Relaxed structures from a DFT study of interstitial H in amorphous In-Ga-Zn oxide (In:Ga:Zn = 2:2:1)

They can include metastable forms and reference structures, such as a clean host or a free molecule. Learned potentials proposed many of the starting structures, and made any amorphous part.

A periodic cell (Ga28In28O98Zn14), relaxed in r2SCAN:
168
Lattice="12.8972 0 0 0 12.8972 0 0 0 12.8972" pbc="T T T"
O 9.497 2.267 0.186
O 10.249 4.879 0.165
Zn 1.044 12.369 0.233
O 9.16 7.783 0.275
Ga 8.124 3.559 0.39
O 7.131 10.116 0.47
O 2.088 0.964 0.694
Ga 10.581 6.644 0.735
In 5.495 1.357 0.843
Ga 11.318 3.445 0.779
O 4.901 12.187 0.778
O 11.672 10.513 0.898
O 12.159 7.514 1.106
O 0.037 4.589 1.213
Ga 10.021 11.28 1.18
Ga 8.16 8.832 1.346
Ga 4.349 4.509 1.425
O 1.835 8.513 1.446
Zn 6.762 11.682 1.51
O 4.193 2.739 1.726
O 5.981 5.414 1.713
In 3.329 11.147 1.684
Zn 0.111 9.408 1.762
O 7.149 0.614 1.914
O 2.881 5.496 1.932
O 1.249 11.167 1.938
O 4.438 9.329 1.974
O 8.239 3.729 2.215
O 10.019 12.797 2.23
O 9.264 9.987 2.297
Zn 2.602 1.73 2.385
In 8.982 1.742 2.371
O 10.984 2.818 2.469
Ga 1.302 4.712 2.537
O 6.925 8.089 2.498
O 10.443 6.232 2.654
In 3.055 7.557 2.752
Ga 12.094 7.012 2.906
O 12.742 0.488 3.215
O 1.412 3.03 3.199
Ga 6.352 6.363 3.235
Ga 5.823 9.429 3.265
O 6.216 11.207 3.323
Zn 9.197 4.973 3.398
O 2.955 12.721 3.378
O 12.216 8.825 3.486
Ga 1.172 12.21 3.491
O 0.709 6.152 3.575
Ga 11.076 12.816 3.737
O 4.664 6.812 3.827
Zn 10.378 9.629 3.867
Zn 6.66 0.003 4.115
In 12.428 2.53 4.064
O 7.735 1.671 4.231
O 4.969 1.279 4.396
O 7.761 6.254 4.381
O 2.401 8.643 4.373
O 5.804 4.384 4.554
O 10.72 11.344 4.704
O 10.737 1.376 4.816
Ga 6.131 2.602 4.784
O 6.151 8.919 4.996
O 0.962 11.314 5.048
O 10.054 8.163 5.068
In 0.511 9.292 5.126
O 9.13 4.126 5.254
O 12.025 4.381 5.307
In 3.987 12.601 5.349
O 2.53 4.514 5.378
In 8.058 8.184 5.416
In 4.207 5.659 5.547
In 0.769 5.584 5.698
O 4.285 10.57 5.657
In 9.044 2.024 5.823
O 0.569 2.021 5.855
Ga 3.369 9.034 5.907
O 0.126 7.503 6.133
In 7.285 4.977 6.158
Ga 6.184 10.441 6.19
O 6.121 12.341 6.157
Zn 2.162 2.829 6.285
O 8.13 10.177 6.319
Ga 10.572 4.504 6.388
O 6.757 2.656 6.593
O 3.934 7.476 6.659
In 10.441 11.786 6.731
O 11.932 10.038 6.831
O 8.899 0.293 6.872
In 11.112 7.945 6.853
O 1.833 9.441 6.959
O 2.678 12.881 6.977
O 7.478 7.025 7.095
In 0.969 11.6 7.118
O 5.393 5.194 7.197
Zn 12.204 1.923 7.293
O 10.363 2.906 7.418
O 10.48 6.001 7.387
O 1.404 5.902 7.725
Zn 5.592 7.501 7.701
O 12.202 12.878 7.662
In 7.115 0.36 7.896
Ga 1.372 7.806 7.905
O 5.975 9.536 7.868
O 3.058 2.903 8.029
In 5.217 3.312 8.035
O 8.236 4.681 8.061
Ga 8.861 6.502 8.315
O 9.645 8.295 8.342
In 8.268 9.947 8.413
O 5.33 1.227 8.722
O 9.997 11.145 8.661
In 3.304 0.69 8.839
Ga 9.069 3.241 8.815
O 12.601 8.032 8.805
O 0.049 2.692 8.969
In 11.659 9.962 8.98
In 1.605 4.281 9.064
O 0.6 11.108 9.199
O 7.118 11.606 9.236
O 8 1.875 9.348
Zn 5.328 10.647 9.287
O 2.457 8.406 9.38
O 5.428 7.441 9.659
O 3.706 11.614 9.741
In 12.736 0.262 9.844
O 3.237 5.589 9.874
O 5.427 3.635 10.076
O 8.371 6.549 10.14
O 1.815 0.787 10.235
O 10.036 3.986 10.224
O 10.973 1.339 10.283
O 12.846 4.913 10.311
Ga 3.669 7.338 10.256
Ga 11.751 3.167 10.367
In 2.141 10.298 10.411
O 7.977 9.236 10.507
In 12.603 7.05 10.61
Ga 6.955 7.675 10.607
In 6.318 1.842 10.725
O 11.077 9.52 10.9
Ga 4.05 4.379 10.973
O 2.462 3.479 11.34
Ga 9.466 5.396 11.309
Zn 9.603 8.397 11.302
O 10.746 6.774 11.422
O 5.463 10.572 11.358
In 7.548 11.139 11.43
O 7.427 0.316 11.642
In 9.477 0.784 11.585
O 4.503 0.967 11.626
O 0.729 9.25 11.673
Ga 4.3 12.001 11.75
O 12.674 12.124 11.727
Zn 2.531 1.591 11.861
O 1.288 6.557 11.879
O 3.596 8.271 11.891
Ga 12.134 10.408 12.043
O 12.302 2.951 12.148
In 0.872 4.536 12.235
O 7.83 5.037 12.218
O 6.388 7.575 12.354
O 2.72 11.201 12.354
O 9.49 11.675 12.356
O 4.62 5.113 12.534
Ga 1.891 8.096 12.609
O 6.548 2.78 12.678
Ga 6.311 5.84 12.832
Zn 5.226 9.141 12.796

A periodic cell (Ga28HIn28O98Zn14, charge +1), relaxed in r2SCAN:
169
Lattice="12.8972 0 0 0 12.8972 0 0 0 12.8972" pbc="T T T"
O 9.463 2.316 0.211
Ga 8.144 3.675 0.324
O 9.998 4.902 0.305
Zn 0.959 12.491 0.297
O 9.204 7.878 0.468
O 7.122 10.218 0.568
O 1.94 1.141 0.699
Ga 11.201 3.462 0.728
In 5.348 1.472 0.791
O 11.759 10.685 0.803
Ga 10.639 6.664 0.898
O 4.743 12.199 0.877
O 12.566 4.756 1.144
O 2.359 5.224 1.128
Ga 10.101 11.454 1.078
O 12.167 7.617 1.35
O 1.907 8.767 1.37
Ga 4.147 4.713 1.457
Ga 8.218 9.009 1.499
In 3.198 10.797 1.454
O 7.069 0.695 1.63
O 5.997 5.357 1.593
O 4.135 2.875 1.736
Zn 0.025 9.48 1.741
Zn 6.576 11.763 1.716
O 4.565 9.291 1.915
O 1.314 11.34 2.038
O 10.088 0.062 2.161
O 9.363 10.248 2.234
In 8.748 1.652 2.311
O 8.191 3.804 2.269
Ga 1.044 4.735 2.338
Zn 2.559 1.864 2.382
O 10.847 2.936 2.542
In 2.675 7.382 2.695
O 10.525 6.243 2.824
O 7.233 8.443 2.935
O 1.283 3.146 3.132
Ga 6.877 4.862 3.09
O 3.966 5.874 3.12
Ga 12.062 7.204 3.242
O 12.73 0.507 3.273
Zn 9.947 4.517 3.313
Ga 5.78 9.526 3.298
O 0.882 6.248 3.42
O 12.147 9.129 3.506
O 6.343 11.262 3.586
Ga 1.281 12.355 3.603
O 2.918 0.287 3.715
Ga 11.043 12.886 3.729
Zn 10.256 9.769 3.864
In 12.479 2.507 4.144
O 5.794 3.773 4.134
O 7.625 1.306 4.282
O 2.42 8.678 4.263
O 7.108 6.035 4.477
O 10.402 11.51 4.714
O 10.769 1.398 4.911
O 9.671 8.276 4.892
Ga 6.1 2.188 5.009
In 4.367 5.175 5.016
In 7.638 8.063 5.046
O 5.494 8.844 5.03
Zn 7.539 12.115 4.976
In 0.511 9.307 5.146
O 0.96 11.353 5.103
O 9.179 4.129 5.167
O 12.044 4.389 5.264
O 12.501 7.321 5.358
O 2.523 4.477 5.509
In 0.824 5.615 5.611
In 3.921 12.749 5.555
O 4.42 1.932 5.763
In 9.016 2.023 5.806
Ga 3.451 8.944 5.753
O 0.665 2.032 5.878
O 3.993 10.68 5.991
O 7.726 10.188 6.068
Zn 2.431 2.626 6.176
In 7.372 4.914 6.247
Ga 5.841 10.41 6.292
O 5.968 12.382 6.296
Ga 10.595 4.522 6.362
O 3.999 7.262 6.53
In 10.886 7.99 6.515
O 8.689 0.11 6.612
O 7.018 2.64 6.622
O 11.873 9.978 6.719
In 10.533 11.939 6.733
O 5.352 4.963 6.839
O 1.806 9.139 6.834
H 3.308 6.75 7.004
O 7.459 7.061 7.021
In 0.937 11.707 7.131
O 2.568 0.068 7.15
Zn 12.298 2.041 7.286
O 10.438 6.068 7.283
O 10.329 2.938 7.4
O 1.485 6.101 7.606
O 12.161 0.084 7.659
Zn 5.648 7.454 7.711
In 5.07 3.215 7.898
O 5.884 9.483 7.946
In 7.116 0.406 7.996
O 2.961 2.928 8.146
O 8.251 4.77 8.135
Ga 1.421 7.892 8.136
O 9.633 8.409 8.184
Ga 8.873 6.603 8.27
In 8.181 9.985 8.252
O 9.935 11.163 8.541
O 5.332 1.261 8.774
Ga 9.103 3.313 8.846
O 12.589 8.01 8.789
In 11.511 9.849 8.87
In 3.268 0.795 8.954
O 0.029 2.784 8.966
In 1.593 4.363 9.043
O 0.486 11.079 9.109
O 7.1 11.583 9.184
O 8.071 1.907 9.375
O 2.595 8.567 9.418
Zn 5.303 10.685 9.358
O 5.499 7.364 9.662
In 12.669 0.333 9.842
O 3.209 5.727 9.816
O 3.715 11.708 9.788
O 5.369 3.707 9.949
O 8.507 6.705 10.116
O 1.742 0.775 10.301
O 10.942 1.45 10.265
O 10.056 4.087 10.253
O 12.857 5.005 10.31
Ga 3.748 7.417 10.319
Ga 11.781 3.277 10.383
In 2.079 10.483 10.369
O 8.021 9.317 10.507
In 12.502 7.115 10.644
Ga 7.021 7.747 10.6
In 6.277 1.972 10.72
Ga 4.02 4.465 10.896
O 11.083 9.465 10.865
O 2.412 3.566 11.212
Ga 9.448 5.488 11.339
O 5.459 10.635 11.408
O 7.374 0.358 11.503
In 9.384 0.899 11.486
Zn 9.579 8.474 11.513
In 7.544 11.179 11.484
O 0.744 9.345 11.606
O 4.449 1.045 11.668
O 10.761 6.791 11.659
O 12.696 12.181 11.673
Ga 4.287 12.066 11.817
Zn 2.421 1.72 11.871
O 1.206 6.698 11.864
Ga 12.141 10.47 11.934
O 7.755 5.061 12.045
O 3.663 8.292 11.956
O 12.303 3.034 12.155
In 0.936 4.664 12.316
O 6.464 7.612 12.344
O 2.655 11.266 12.315
O 9.513 11.79 12.268
O 4.563 5.218 12.459
Ga 1.907 8.204 12.535
O 6.562 2.848 12.659
Ga 6.259 5.856 12.747
Zn 5.348 9.163 12.849

A periodic cell (Ga28HIn28O98Zn14, charge +1), relaxed in HSE06:
169
Lattice="12.8972 0 0 0 12.8972 0 0 0 12.8972" pbc="T T T"
O 9.46 2.329 0.215
Ga 8.124 3.659 0.316
O 10.027 4.934 0.291
Zn 0.958 12.489 0.316
O 9.214 7.898 0.462
O 7.152 10.242 0.567
O 1.938 1.145 0.685
Ga 11.202 3.486 0.737
In 5.353 1.482 0.772
O 11.796 10.711 0.803
Ga 10.617 6.677 0.917
O 4.739 12.226 0.875
O 12.585 4.743 1.149
O 2.353 5.189 1.128
Ga 10.13 11.457 1.095
Ga 4.14 4.702 1.447
O 12.147 7.614 1.366
O 1.914 8.736 1.377
In 3.207 10.811 1.446
Ga 8.235 9.03 1.498
O 7.073 0.721 1.611
O 5.978 5.361 1.596
O 4.139 2.864 1.723
Zn 0.024 9.464 1.748
Zn 6.568 11.787 1.712
O 4.591 9.348 1.899
O 1.342 11.34 2.053
O 10.08 0.063 2.181
O 8.18 3.798 2.249
O 9.405 10.238 2.234
In 8.748 1.656 2.31
Ga 1.046 4.716 2.348
Zn 2.557 1.851 2.376
O 10.844 2.942 2.539
In 2.632 7.361 2.724
O 10.523 6.24 2.836
O 7.243 8.457 2.921
O 1.274 3.128 3.141
Ga 6.871 4.857 3.078
O 3.935 5.862 3.122
O 12.736 0.493 3.306
Zn 9.94 4.511 3.318
Ga 12.058 7.197 3.253
Ga 5.796 9.541 3.291
O 0.868 6.227 3.43
O 12.168 9.116 3.525
O 6.362 11.27 3.577
Ga 1.282 12.336 3.626
Ga 11.04 0.004 3.742
O 2.911 0.274 3.738
Zn 10.277 9.776 3.883
O 5.781 3.762 4.103
In 12.486 2.497 4.165
O 7.628 1.314 4.275
O 2.412 8.665 4.274
O 7.152 6.017 4.456
O 10.442 11.517 4.735
O 10.755 1.422 4.901
O 9.653 8.287 4.896
Ga 6.103 2.194 4.999
In 4.324 5.096 4.985
In 7.632 8.048 5.024
O 5.526 8.851 5.018
Zn 7.531 12.123 4.981
O 0.959 11.336 5.131
O 9.176 4.126 5.17
In 0.504 9.293 5.18
O 12.047 4.366 5.302
O 12.483 7.307 5.366
O 2.482 4.47 5.514
In 0.797 5.614 5.641
In 3.933 12.743 5.555
O 4.425 1.922 5.742
In 9.007 2.033 5.802
Ga 3.44 8.941 5.76
O 0.647 2.001 5.899
O 4.006 10.67 5.964
O 7.732 10.203 6.074
Zn 2.408 2.616 6.196
In 7.35 4.917 6.234
Ga 5.851 10.405 6.282
O 5.965 12.379 6.296
Ga 10.577 4.527 6.365
O 4.023 7.28 6.538
In 10.858 7.989 6.51
O 8.692 0.128 6.614
O 7.02 2.656 6.594
O 11.861 9.937 6.725
In 10.518 11.938 6.742
O 5.326 4.914 6.785
O 1.811 9.083 6.832
H 3.343 6.763 7.004
O 7.441 7.052 6.996
In 0.922 11.781 7.127
O 2.591 0.066 7.15
Zn 12.266 2.054 7.299
O 10.425 6.074 7.277
O 10.315 2.946 7.401
O 1.455 6.075 7.632
O 12.136 0.086 7.674
Zn 5.658 7.499 7.712
In 5.062 3.205 7.891
O 5.895 9.505 7.943
In 7.12 0.4 7.992
O 8.246 4.775 8.104
O 2.959 2.924 8.151
Ga 1.425 7.869 8.152
O 9.603 8.399 8.174
In 8.187 9.99 8.241
Ga 8.851 6.604 8.256
O 9.948 11.135 8.522
O 5.329 1.254 8.753
Ga 9.084 3.326 8.836
O 12.604 8.013 8.825
In 11.541 9.852 8.866
In 3.282 0.779 8.953
O 0.014 2.779 8.983
In 1.595 4.342 9.06
O 0.507 11.092 9.085
O 7.119 11.585 9.173
O 8.03 1.933 9.322
O 2.592 8.564 9.425
Zn 5.323 10.7 9.366
O 5.498 7.393 9.663
O 3.205 5.73 9.832
O 3.715 11.699 9.793
In 12.676 0.349 9.853
O 5.35 3.684 9.936
O 8.469 6.682 10.1
O 10.041 4.086 10.249
O 1.748 0.79 10.273
O 10.941 1.438 10.291
O 12.867 4.983 10.317
Ga 3.753 7.421 10.32
Ga 11.764 3.272 10.395
In 2.082 10.482 10.361
O 8.022 9.321 10.516
In 12.496 7.056 10.626
Ga 7.023 7.753 10.603
In 6.288 1.961 10.696
Ga 4.021 4.462 10.892
O 11.077 9.539 10.855
O 2.409 3.573 11.216
Ga 9.441 5.498 11.335
O 5.479 10.654 11.416
O 7.418 0.36 11.455
In 9.414 0.889 11.533
Zn 9.603 8.502 11.501
In 7.561 11.185 11.488
O 10.739 6.819 11.606
O 0.764 9.372 11.618
O 4.467 1.039 11.654
O 12.716 12.193 11.665
Ga 4.293 12.067 11.819
Zn 2.427 1.716 11.856
O 1.168 6.701 11.886
Ga 12.163 10.486 11.932
O 3.657 8.279 11.958
O 7.763 5.074 12.081
O 12.288 3.048 12.161
In 0.937 4.66 12.325
O 6.457 7.611 12.34
O 2.672 11.261 12.314
O 9.518 11.803 12.302
O 4.574 5.199 12.455
Ga 1.903 8.202 12.532
O 6.563 2.834 12.623
Ga 6.254 5.864 12.757
Zn 5.358 9.171 12.849

A periodic cell (Ga28HIn28O98Zn14, charge +1), relaxed in r2SCAN:
169
Lattice="12.8972 0 0 0 12.8972 0 0 0 12.8972" pbc="T T T"
O 9.454 2.337 0.19
O 10.243 4.975 0.16
O 9.211 7.915 0.35
Zn 0.976 12.481 0.323
Ga 8.018 3.554 0.356
O 7.128 10.172 0.565
O 1.967 1.135 0.679
In 5.365 1.34 0.742
Ga 10.623 6.733 0.736
Ga 11.255 3.515 0.781
O 11.795 10.688 0.889
O 4.742 12.089 0.865
O 12.236 7.604 1.11
O 12.889 4.67 1.162
Ga 10.118 11.441 1.159
Ga 4.258 4.517 1.264
O 1.964 8.7 1.442
In 3.203 10.714 1.448
Ga 8.263 8.982 1.481
O 7.097 0.642 1.594
O 5.894 5.383 1.631
O 4.155 2.769 1.699
O 2.817 5.563 1.744
Zn 6.615 11.716 1.703
Zn 0.107 9.488 1.791
O 4.586 9.197 2.011
O 1.333 11.311 2.045
O 10.078 0.083 2.2
O 8.136 3.713 2.206
In 8.731 1.684 2.329
O 9.418 10.177 2.278
Zn 2.536 1.813 2.396
Ga 1.267 4.807 2.477
O 10.885 3.07 2.552
O 10.501 6.261 2.64
In 3.147 7.5 2.747
Ga 12.127 7.062 2.913
O 7.294 8.362 2.895
O 1.369 3.151 3.166
Zn 9.614 4.638 3.228
O 12.796 0.587 3.27
Ga 6.248 5.625 3.397
Ga 5.889 9.471 3.351
O 12.227 8.872 3.507
O 0.764 6.235 3.556
O 6.43 11.228 3.565
Ga 1.288 12.353 3.602
Ga 11.114 0.035 3.723
O 2.931 0.277 3.7
O 4.653 6.538 3.809
Zn 10.388 9.712 3.885
In 12.437 2.643 4.092
O 7.535 1.39 4.253
O 2.514 8.611 4.364
O 5.852 4.153 4.516
O 7.582 6.174 4.471
O 10.616 11.473 4.659
O 10.786 1.439 4.885
Ga 6.066 2.381 4.949
Zn 7.518 12.22 4.922
O 9.889 8.27 5.016
O 0.941 11.304 5.04
In 7.84 8.165 5.141
O 5.755 8.866 5.099
In 0.608 9.25 5.099
O 9.118 4.093 5.159
O 11.909 4.522 5.194
O 2.518 4.571 5.346
In 3.943 12.755 5.538
O 4.394 1.957 5.687
In 0.74 5.527 5.707
In 4.128 5.728 5.651
In 8.997 2.041 5.756
O 4.11 10.693 5.841
O 0.626 2.367 5.898
Ga 3.434 9.013 5.921
Zn 2.487 2.708 6.013
O 0.103 7.473 6.109
O 7.877 10.255 6.103
In 7.282 4.952 6.19
Ga 5.952 10.434 6.243
Ga 10.501 4.532 6.346
O 5.998 12.397 6.274
O 8.718 0.109 6.506
O 6.948 2.606 6.641
In 11.052 7.976 6.686
In 10.553 11.889 6.688
O 3.915 7.482 6.819
O 11.927 10.051 6.782
O 1.829 9.373 6.952
O 7.461 7.118 7.069
In 0.933 11.511 7.129
O 2.525 12.867 7.088
Zn 12.234 1.966 7.224
O 5.342 5.059 7.182
O 10.445 6.057 7.319
O 10.306 2.916 7.376
O 12.206 0.036 7.605
Zn 5.66 7.615 7.702
In 5.103 3.094 7.834
O 1.409 5.866 7.758
In 7.151 0.391 7.934
Ga 1.355 7.781 7.92
O 5.957 9.595 7.937
O 8.254 4.76 8.042
O 2.963 2.878 8.08
Ga 8.858 6.597 8.265
O 9.665 8.406 8.264
In 8.221 10.007 8.276
O 9.942 11.208 8.533
O 5.295 1.147 8.745
Ga 9.043 3.296 8.785
O 12.599 8.036 8.814
In 3.23 0.696 8.876
H 3.973 5.68 8.893
In 11.518 9.894 8.924
O 12.822 2.625 8.997
In 1.455 4.112 8.964
O 0.476 11.094 9.19
O 7.14 11.63 9.222
O 8.017 1.883 9.303
Zn 5.335 10.748 9.342
O 2.451 8.433 9.425
O 3.447 5.715 9.717
O 5.48 7.497 9.675
In 12.676 0.273 9.819
O 3.663 11.623 9.793
O 5.394 3.608 9.899
O 8.421 6.608 10.11
O 9.994 4.017 10.226
O 1.745 0.816 10.254
O 10.91 1.335 10.292
O 12.826 4.898 10.293
Ga 3.761 7.542 10.332
Ga 11.664 3.143 10.399
In 2.035 10.341 10.38
O 8.014 9.307 10.493
In 12.629 7.041 10.599
Ga 7.028 7.74 10.605
In 6.274 1.857 10.663
Ga 4.088 4.332 10.871
O 11.009 9.679 10.895
O 2.443 3.559 11.191
Ga 9.477 5.457 11.31
O 10.766 6.859 11.444
Zn 9.618 8.5 11.389
O 5.474 10.602 11.394
In 7.561 11.166 11.487
O 7.388 0.345 11.553
In 9.411 0.848 11.589
O 4.442 0.954 11.653
O 0.685 9.207 11.67
O 12.731 12.168 11.712
Zn 2.452 1.642 11.835
O 1.383 6.543 11.816
Ga 4.242 11.978 11.781
O 3.631 8.305 12.003
Ga 12.162 10.465 12.011
O 12.246 2.967 12.17
In 0.847 4.534 12.205
O 7.822 5.054 12.189
O 6.442 7.591 12.345
O 2.625 11.182 12.314
O 4.593 5.165 12.397
O 9.489 11.765 12.369
O 6.437 2.828 12.598
Ga 1.867 8.09 12.624
Ga 6.3 5.856 12.783
Zn 5.375 9.164 12.846

A periodic cell (Ga28HIn28O98Zn14, charge +1), relaxed in HSE06:
169
Lattice="12.8972 0 0 0 12.8972 0 0 0 12.8972" pbc="T T T"
O 9.468 2.31 0.191
O 10.268 4.978 0.151
Ga 8.044 3.527 0.341
O 9.21 7.918 0.35
Zn 0.963 12.487 0.347
O 7.132 10.173 0.565
O 1.965 1.141 0.666
In 5.35 1.355 0.724
Ga 11.303 3.539 0.782
Ga 10.605 6.731 0.75
O 11.815 10.716 0.884
O 4.719 12.093 0.867
O 0.042 4.675 1.129
O 12.208 7.61 1.122
Ga 10.131 11.441 1.166
Ga 4.26 4.526 1.281
O 1.967 8.69 1.436
In 3.197 10.711 1.435
Ga 8.269 8.989 1.483
O 7.055 0.634 1.575
O 5.901 5.378 1.648
O 4.155 2.773 1.683
Zn 6.57 11.709 1.702
O 2.831 5.579 1.774
Zn 0.1 9.481 1.789
O 4.577 9.211 2.03
O 1.35 11.308 2.056
O 10.05 0.078 2.219
O 8.171 3.666 2.189
In 8.678 1.641 2.315
O 9.442 10.167 2.269
Zn 2.532 1.811 2.389
O 10.965 3.106 2.547
Ga 1.27 4.818 2.476
O 10.492 6.253 2.644
In 3.165 7.524 2.745
Ga 12.108 7.07 2.917
O 7.299 8.366 2.89
O 1.38 3.164 3.166
Zn 9.651 4.59 3.215
O 12.784 0.566 3.269
Ga 6.225 5.63 3.417
Ga 5.901 9.471 3.355
O 12.226 8.874 3.514
O 0.713 6.209 3.567
O 6.443 11.221 3.563
Ga 1.28 12.343 3.616
Ga 11.099 0.053 3.734
O 2.913 0.274 3.718
O 4.631 6.53 3.823
Zn 10.389 9.734 3.901
In 12.464 2.631 4.095
O 7.524 1.387 4.252
O 2.491 8.567 4.381
O 5.846 4.14 4.5
O 7.545 6.178 4.498
O 10.617 11.495 4.681
O 10.769 1.468 4.865
Ga 6.055 2.38 4.95
Zn 7.507 12.225 4.932
O 9.868 8.293 5.023
O 0.938 11.283 5.048
O 5.781 8.865 5.095
In 0.601 9.238 5.107
O 9.124 4.099 5.159
In 7.833 8.157 5.151
O 11.953 4.461 5.286
O 2.492 4.598 5.388
In 3.931 12.745 5.54
O 4.389 1.938 5.677
In 8.988 2.05 5.747
In 0.726 5.568 5.716
In 4.111 5.736 5.664
O 4.115 10.678 5.788
O 0.65 2.242 5.861
Ga 3.417 9.013 5.922
Zn 2.479 2.717 5.993
O 0.06 7.485 6.112
O 7.871 10.26 6.118
In 7.27 4.942 6.19
Ga 5.949 10.431 6.237
O 5.985 12.39 6.277
Ga 10.492 4.53 6.36
O 8.714 0.129 6.512
O 6.938 2.618 6.627
In 11.022 7.99 6.683
In 10.54 11.895 6.703
O 3.929 7.49 6.809
O 11.918 10.051 6.797
O 1.821 9.361 6.952
O 7.454 7.122 7.074
In 0.913 11.514 7.125
O 2.543 12.809 7.108
Zn 12.243 1.96 7.206
O 5.33 5.034 7.16
O 10.429 6.071 7.307
O 10.287 2.913 7.373
O 12.196 0.027 7.615
Zn 5.664 7.644 7.703
In 5.095 3.087 7.836
O 1.405 5.892 7.77
In 7.144 0.385 7.929
O 5.946 9.616 7.932
O 8.257 4.763 8.024
Ga 1.356 7.798 7.952
O 2.957 2.885 8.072
Ga 8.848 6.598 8.26
O 9.652 8.409 8.263
In 8.218 10.012 8.271
O 9.941 11.193 8.526
O 5.286 1.145 8.736
Ga 9.031 3.298 8.774
O 12.61 8.052 8.843
In 3.232 0.685 8.868
In 1.45 4.114 8.937
H 3.997 5.691 8.915
In 11.52 9.898 8.927
O 12.81 2.652 8.97
O 0.479 11.098 9.186
O 7.147 11.629 9.208
O 7.983 1.9 9.264
Zn 5.342 10.762 9.35
O 2.468 8.459 9.434
O 3.478 5.733 9.737
O 5.49 7.53 9.677
In 12.683 0.27 9.817
O 3.662 11.628 9.809
O 5.377 3.583 9.898
O 8.411 6.594 10.105
O 1.741 0.841 10.223
O 9.992 4.011 10.216
O 10.928 1.326 10.304
O 12.843 4.897 10.274
Ga 3.776 7.562 10.331
Ga 11.662 3.139 10.387
In 2.033 10.359 10.379
O 8.015 9.309 10.504
In 12.609 7.011 10.584
Ga 7.039 7.737 10.609
In 6.288 1.848 10.653
Ga 4.097 4.335 10.877
O 11.02 9.7 10.895
O 2.453 3.569 11.194
Ga 9.481 5.453 11.304
O 10.756 6.859 11.423
Zn 9.634 8.514 11.393
O 5.488 10.617 11.402
O 7.434 0.34 11.502
In 7.569 11.168 11.488
In 9.446 0.832 11.608
O 4.456 0.948 11.655
O 0.703 9.243 11.68
O 12.746 12.179 11.705
Zn 2.45 1.642 11.819
O 1.346 6.564 11.814
Ga 4.243 11.976 11.786
O 3.636 8.289 12.011
Ga 12.177 10.48 12.006
O 12.254 2.989 12.152
In 0.861 4.542 12.175
O 7.841 5.048 12.211
O 6.44 7.569 12.339
O 2.635 11.175 12.312
O 4.619 5.138 12.412
O 9.49 11.766 12.386
O 6.466 2.803 12.579
Ga 1.867 8.102 12.611
Ga 6.317 5.842 12.802
Zn 5.392 9.157 12.837
